Zr3C2As (P63/mmc)

Zr3C2As was derived from Ti3C2As (P63/mmc; itself a constructed crystal) by replacing Ti by Zr.

We optimised the atoms and lattice with plane-wave r2SCAN, keeping the symmetry. For comparison we relaxed it with the hybrid HSE06 and PBEsol.

Computing times, on virtual CPUs of a shared AMD EPYC server
Method | k-points | One run
r2SCAN | 13×13×2 | 71 s on 1 CPU
PBEsol | 13×13×2 | 40 s on 1 CPU
r2SCAN+D3(BJ) | 13×13×2 | 43 s on 1 CPU
HSE06 | 12×12×2 | 47 s on 8 CPUs
One run is the wall time to compute the 12-atom cell from scratch, at fixed geometry with those k-points, plus any analysis of its bands, orbitals and charges, which differs between methods.

The formation energy's elemental references include diamond-cubic C. The resistivity is only the part that phonons cause in a perfect, ordered crystal, by the Boltzmann equation with harmonic phonons and no thermal expansion. In tests, half of 74 compounds measured 1.1 to 2 times r2SCAN's value, or 1.2 to 2.1 times PBEsol's, in part from their defects. A quarter measured more, carbides often several times as much, and a few about a third less than was computed. The mean over directions is the inverse of the mean conductivity, and is near a polycrystal's value. HSE06 tends to make a metal's bands too wide and its moments too large, so a GGA is often nearer to measurement.

The crystal is hexagonal (P63/mmc). Its primitive cell in fractional coordinates:
a, b, c = 3.437, 3.437, 17.951 Å; α, β, γ = 90°, 90°, 120°
C 0.3333 0.6667 0.5772
C 0.6667 0.3333 0.4228
C 0.6667 0.3333 0.0772
C 0.3333 0.6667 0.9228
Zr 0 0 0
Zr 0 0 0.5
Zr 0.3333 0.6667 0.1437
Zr 0.6667 0.3333 0.8563
Zr 0.6667 0.3333 0.6437
Zr 0.3333 0.6667 0.3563
As 0 0 0.25
As 0 0 0.75

Property | Method and value
Formation energy (eV/atom) | r2SCAN gives −1.155, HSE06 gives −1.131, PBEsol gives −1.041
Volume per atom (Å³) | r2SCAN gives 15.31, HSE06 gives 15.09, PBEsol gives 14.88
Resistivity from phonons at 300 K (mean over directions), in μΩ cm | r2SCAN gives 27.8, PBEsol gives 39.7
Bulk modulus (GPa) | PBEsol gives 190

It has no band gap in r2SCAN, and the states at the Fermi level are mainly Zr d. It has none in HSE06 either.

At 0 K, r2SCAN finds no imaginary vibration in a supercell of 384 atoms.